Relaxed surfaces of CISc2 (P63/mmc)

Miller indices refer to the conventional cell with roughly a = 3.6 Å, c = 13.6 Å. A slab's termination, or an adsorbate's site, needn't be the most stable one. Unless it was free, the lattice is the bulk crystal's, which may come from another functional.

A (0001) slab (4 C, 4 I and 8 Sc atoms), relaxed in r2SCAN+rVV10:
16
Lattice="3.5638 0 0 0 6.1726 0 0 0 28.4493" pbc="T T F"
I 1.782 0.966 7.49
Sc 0 1.993 9.691
Sc 1.782 5.222 9.752
C 0 0.01 10.849
C 1.782 3.095 10.789
Sc 0 4.088 11.901
Sc 1.782 1.076 11.97
I 0 2.069 14.227
I 1.782 5.155 14.222
Sc 1.782 1.002 16.548
Sc 0 4.162 16.48
C 1.782 3.097 17.6
C 0 0.008 17.661
Sc 0 2.135 18.698
Sc 1.782 5.079 18.758
I 0 4.052 20.959

A (10-12) slab (8 C, 8 I and 16 Sc atoms), relaxed in r2SCAN+rVV10:
32
Lattice="3.5638 0 0 0 14.8891 0 0 0 26.1231" pbc="T T F"
Sc 0 4.219 7.728
I 0 1.26 7.857
Sc 1.782 13.713 8.692
C 1.782 4.633 8.905
I 0 8.672 8.878
C 0 12.484 9.129
Sc 1.782 10.917 9.502
Sc 1.782 2.9 10.302
Sc 0 5.352 10.332
I 1.782 0.128 11.258
Sc 0 12.52 11.374
C 0 3.538 11.663
C 1.782 11.072 11.74
I 1.782 7.144 11.921
Sc 0 9.626 12.066
Sc 1.782 4.198 13.006
Sc 0 1.735 13.117
Sc 1.782 11.196 14.057
I 0 13.678 14.202
C 0 9.75 14.383
C 1.782 2.395 14.46
Sc 1.782 8.302 14.749
I 0 5.805 14.865
Sc 1.782 0.581 15.791
Sc 0 3.033 15.821
Sc 0 9.905 16.621
C 1.782 8.338 16.995
C 0 1.299 17.218
I 1.782 12.149 17.245
Sc 0 7.109 17.431
I 1.782 4.673 18.266
Sc 1.782 1.713 18.395

A (11-28) slab (18 C, 18 I and 36 Sc atoms), relaxed in r2SCAN+rVV10:
72
Lattice="6.1726 0 0 0 19.667 0 0 0 26.338" pbc="T T F"
I 3.358 5.865 6.724
I 2.814 15.698 6.724
Sc 2.086 8.299 7.672
Sc 4.087 18.133 7.672
C 0.138 8.717 8.516
C 6.034 18.551 8.516
I 0.518 3.904 8.66
I 5.655 13.738 8.66
Sc 5.257 6.885 8.835
Sc 0.916 16.718 8.835
Sc 4.505 9.768 8.999
Sc 1.668 19.602 8.999
C 3.227 8.018 9.575
C 2.946 17.852 9.575
Sc 2.201 5.895 9.991
Sc 3.972 15.728 9.991
I 3.843 2.078 10.27
I 2.329 11.911 10.27
Sc 1.147 8.665 10.423
Sc 5.025 18.499 10.423
C 0.145 6.688 10.897
C 6.028 16.522 10.897
Sc 5.213 4.651 11.178
Sc 0.959 14.485 11.178
Sc 4.246 7.417 11.606
Sc 1.927 17.25 11.606
I 0.855 0.644 11.792
I 5.318 10.477 11.792
C 3.135 5.431 12.03
C 3.038 15.265 12.03
Sc 2.077 3.398 12.342
Sc 4.095 13.231 12.342
Sc 1.121 6.189 12.846
Sc 5.052 16.022 12.846
C 0 4.168 13.169
I 2.239 9.085 13.169
C 0 14.002 13.169
I 3.933 18.919 13.169
Sc 5.052 2.148 13.492
Sc 1.121 11.982 13.492
Sc 4.095 4.939 13.996
Sc 2.077 14.773 13.996
C 3.038 2.906 14.308
C 3.135 12.739 14.308
I 5.318 7.693 14.546
I 0.855 17.527 14.546
Sc 1.927 0.92 14.732
Sc 4.246 10.754 14.732
Sc 0.959 3.685 15.16
Sc 5.213 13.519 15.16
C 6.028 1.649 15.441
C 0.145 11.482 15.441
Sc 1.147 9.505 15.915
Sc 5.025 19.339 15.915
I 2.329 6.259 16.068
I 3.843 16.093 16.068
Sc 3.972 2.442 16.347
Sc 2.201 12.276 16.347
C 2.946 0.319 16.763
C 3.227 10.152 16.763
Sc 4.505 8.402 17.339
Sc 1.668 18.236 17.339
Sc 0.916 1.452 17.503
Sc 5.257 11.286 17.503
I 5.655 4.433 17.678
I 0.518 14.266 17.678
C 0.138 9.453 17.822
C 6.034 19.286 17.822
Sc 4.087 0.038 18.666
Sc 2.086 9.871 18.666
I 2.814 2.472 19.614
I 3.358 12.305 19.614

A (20-23) slab (16 C, 16 I and 32 Sc atoms), relaxed in r2SCAN+rVV10 with the first 31 atoms held:
64
Lattice="3.5638 0 0 1.7819 28.6368 0 0 0 28.0381" pbc="T T F"
Sc 3.564 6.136 11.826
I 1.782 15.694 11.831
Sc 3.564 25.253 11.835
C 3.564 19.232 11.953
Sc 1.782 3.692 12.079
Sc 3.564 13.212 12.07
I 1.782 22.77 12.074
C 1.782 11.824 12.683
I 1.782 0.877 13.291
Sc 3.564 10.435 13.295
Sc 1.782 19.955 13.287
C 3.564 4.415 13.413
I 1.782 7.953 13.534
Sc 3.564 17.511 13.539
Sc 1.782 27.031 13.53
C 3.564 25.643 14.143
Sc 1.782 5.138 14.747
I 3.564 14.696 14.751
Sc 1.782 24.255 14.756
C 1.782 18.234 14.873
Sc 3.564 2.694 14.999
Sc 1.782 12.214 14.99
I 3.564 21.773 14.995
C 3.564 10.826 15.603
Sc 1.782 9.438 16.216
Sc 3.564 18.958 16.207
I 1.782 28.516 16.212
C 1.782 3.417 16.333
I 3.564 6.955 16.455
Sc 1.782 16.514 16.459
Sc 3.564 26.034 16.451
I 1.782 3.008 7.095
Sc 3.564 0.384 7.944
Sc 3.564 19.51 8.017
I 3.564 16.556 8.373
C 3.564 27.813 8.492
I 3.564 23.944 8.79
C 1.782 20.048 9.142
Sc 1.782 26.276 9.051
Sc 3.564 4.61 9.326
Sc 1.782 14.107 9.368
C 3.564 12.903 9.88
I 3.564 9.055 10.226
I 3.564 1.92 10.351
C 1.782 5.26 10.497
Sc 1.782 11.387 10.479
Sc 3.564 20.925 10.497
Sc 1.782 18.449 10.688
Sc 3.564 28.051 10.722
C 1.782 26.643 11.26
C 1.782 24.584 16.991
Sc 3.564 23.332 17.47
Sc 3.564 4.209 17.603
Sc 1.782 1.768 17.76
Sc 3.564 11.265 17.806
C 3.564 17.393 17.772
I 1.782 13.6 18.06
C 1.782 9.75 18.405
I 1.782 20.919 18.476
Sc 3.564 8.546 18.917
Sc 1.782 17.976 18.885
C 3.564 2.576 19.141
I 1.782 6.094 19.908
Sc 1.782 3.143 20.262

A (10-11) slab (8 C, 8 I and 16 Sc atoms), relaxed in r2SCAN+rVV10 with the first 13 atoms held:
32
Lattice="3.5638 0 0 1.7819 13.8964 0 0 0 27.937" pbc="T T F"
C 3.564 5.235 11.71
I 1.782 1.703 11.961
Sc 1.782 13.156 12.459
Sc 1.782 6.094 12.961
C 3.564 11.84 13.215
Sc 3.564 3.69 13.468
Sc 1.782 10.524 13.97
I 3.564 8.08 14.469
C 1.782 4.549 14.719
I 3.564 1.018 14.97
Sc 3.564 12.471 15.469
Sc 3.564 5.408 15.97
C 1.782 11.155 16.224
Sc 3.564 4.992 7.746
I 3.564 2.117 8.393
C 1.782 5.69 8.791
Sc 3.564 13.785 9.667
Sc 3.564 6.659 10.05
C 1.782 12.618 10.299
Sc 1.782 4.287 10.537
Sc 3.564 11.249 11.047
I 1.782 8.829 11.105
Sc 1.782 3.02 16.438
Sc 3.564 9.813 16.881
I 1.782 7.353 17.501
C 3.564 4.013 17.697
I 1.782 0.199 18.376
Sc 1.782 11.749 18.369
Sc 1.782 4.772 18.793
C 3.564 10.272 19.078
Sc 1.782 9.123 19.744
I 3.564 6.606 20.852

A (21-32) slab (18 C, 18 I and 36 Sc atoms), relaxed in r2SCAN+rVV10 with the first 30 atoms held:
72
Lattice="9.4288 0 0 -2.694 13.7487 0 0 0 26.7792" pbc="T T F"
I 6.735 9.487 11.282
Sc 4.714 11.792 11.284
Sc 3.367 4.851 11.667
Sc 1.347 7.116 11.663
Sc 0 0.176 12.046
I 7.408 2.48 12.048
C 5.388 5.885 12.24
C -0.673 12.759 12.24
I 3.367 9.289 12.432
Sc 1.347 11.594 12.434
Sc 0 4.653 12.817
Sc 7.408 6.918 12.812
I 4.041 2.282 13.198
Sc 3.367 13.726 13.196
C 2.02 5.687 13.39
C 5.388 12.561 13.39
I 0 9.091 13.581
Sc -2.02 11.396 13.583
Sc 6.061 4.455 13.967
Sc 4.041 6.72 13.962
I 0.673 2.085 14.348
Sc 0 13.528 14.345
C 8.082 5.489 14.539
C 2.02 12.363 14.539
I 6.061 8.893 14.731
Sc 4.041 11.198 14.733
Sc 2.694 4.257 15.116
Sc 0.673 6.522 15.112
I 6.735 1.887 15.497
Sc 6.061 13.331 15.495
I 1.795 5.275 6.64
I 8.144 1.986 7.379
Sc 4.104 5.672 8.445
Sc 0.738 0.453 8.73
Sc 1.794 12.294 9.073
I 4.822 2.944 9.239
C 5.944 6.506 9.19
C -0.086 13.243 9.186
Sc 0.906 5.354 9.409
I 0.725 9.549 9.428
Sc 7.834 7.436 9.47
Sc 6.956 0.491 9.751
C 2.776 6.225 10.07
C 6.154 13.152 10.061
Sc -1.304 11.88 10.321
I 1.321 2.718 10.584
Sc 6.662 5.005 10.606
Sc 4.701 7.347 10.727
Sc 3.346 0.402 11.005
C -0.676 6.096 10.994
C 2.682 12.959 11.015
C 4.717 5.278 15.785
Sc 0.695 10.971 15.774
C -1.335 12.163 15.765
Sc -0.66 4.026 16.052
Sc 6.808 6.369 16.173
I 2.72 8.655 16.196
Sc 2.651 13.243 16.458
C 1.265 5.148 16.71
C 4.622 11.97 16.718
Sc 6.514 10.883 17.028
Sc 5.636 3.937 17.309
I 3.316 1.824 17.352
Sc 3.135 6.02 17.371
I -0.781 8.429 17.54
C 7.526 4.868 17.59
C 1.433 11.879 17.593
Sc -0.448 12.828 17.706
Sc 3.303 10.921 18.049
Sc -0.063 5.702 18.334
I 5.326 9.388 19.4
I 2.246 6.098 20.139

A (20-21) slab (28 C, 28 I and 56 Sc atoms), relaxed in r2SCAN+rVV10 with the first 50 atoms held:
112
Lattice="7.1275 0 0 1.7819 27.2739 0 0 0 27.6755" pbc="T T F"
Sc 1.782 13.989 11.536
Sc 5.346 13.989 11.536
C 3.564 6.033 11.665
C 7.128 6.033 11.665
Sc 3.564 25.351 11.794
Sc 7.128 25.351 11.794
Sc 1.782 18.503 12.05
Sc 5.346 18.503 12.05
I 1.782 2.551 12.304
I 5.346 2.551 12.304
C 3.564 12.764 12.432
C 7.128 12.764 12.432
I 1.782 22.977 12.559
I 5.346 22.977 12.559
Sc 1.782 7.025 12.813
Sc 5.346 7.025 12.813
Sc 3.564 0.177 13.069
Sc 7.128 0.177 13.069
C 3.564 19.495 13.198
C 7.128 19.495 13.198
Sc 1.782 11.539 13.327
Sc 5.346 11.539 13.327
Sc 3.564 4.691 13.583
Sc 7.128 4.691 13.583
I 1.782 16.013 13.837
I 5.346 16.013 13.837
C 3.564 26.226 13.965
C 7.128 26.226 13.965
I 3.564 9.165 14.093
I 7.128 9.165 14.093
Sc 1.782 20.487 14.347
Sc 5.346 20.487 14.347
Sc 3.564 13.639 14.602
Sc 7.128 13.639 14.602
C 1.782 5.683 14.731
C 5.346 5.683 14.731
Sc 1.782 25.001 14.861
Sc 5.346 25.001 14.861
Sc 3.564 18.154 15.116
Sc 7.128 18.154 15.116
I 3.564 2.201 15.37
I 7.128 2.201 15.37
C 1.782 12.415 15.498
C 5.346 12.415 15.498
I 3.564 22.628 15.626
I 7.128 22.628 15.626
Sc 3.564 6.675 15.88
Sc 7.128 6.675 15.88
Sc 3.564 27.102 16.135
Sc 7.128 27.102 16.135
I 5.346 15.355 6.568
I 1.782 18.331 6.904
Sc 3.563 5.299 7.719
I 7.128 1.52 7.804
Sc 7.127 4.802 8.034
Sc 3.642 14.085 8.618
Sc 7.05 14.086 8.619
C 1.788 6.029 8.7
C 5.338 6.029 8.7
I 3.564 2.668 8.857
Sc 3.486 19.101 9.188
Sc 7.206 19.101 9.188
C 1.783 13.137 9.441
C 5.345 13.075 9.523
Sc 7.126 7.145 9.742
Sc 3.564 7.197 9.83
Sc 1.746 0.468 10.158
Sc 5.382 0.468 10.158
C 5.346 19.833 10.214
C 1.782 19.874 10.303
Sc 3.548 11.856 10.407
Sc 7.143 11.859 10.407
I 3.564 16.416 10.419
I 7.127 16.416 10.42
Sc 1.762 4.919 10.631
Sc 5.364 4.918 10.631
I 1.776 9.447 10.662
I 5.351 9.457 10.655
C 5.346 26.653 10.941
C 1.782 26.632 10.986
Sc 3.578 20.852 11.447
Sc 7.113 20.852 11.447
C 5.346 19.235 16.166
C 1.782 19.278 16.231
Sc 7.127 11.195 16.319
Sc 3.564 11.19 16.367
Sc 1.77 4.326 16.467
Sc 5.357 4.326 16.467
C 1.782 25.851 16.937
C 5.346 25.794 16.995
Sc 3.626 20.105 17.205
Sc 7.066 20.105 17.205
I 3.564 15.718 17.27
I 7.127 15.705 17.259
I 1.782 8.762 17.506
I 5.346 8.762 17.505
Sc 1.791 13.386 17.48
Sc 5.337 13.386 17.481
C 3.564 5.311 17.626
C 7.128 5.35 17.711
Sc 3.501 24.73 17.726
Sc 7.19 24.73 17.726
C 7.128 12.094 18.35
C 3.564 12.037 18.441
Sc 1.862 6.076 18.737
Sc 5.266 6.075 18.737
Sc 1.702 11.121 19.276
Sc 5.426 11.119 19.275
I 5.346 21.213 19.341
I 1.782 23.15 19.541
I 3.564 6.841 21.022
I 7.128 9.855 21.329
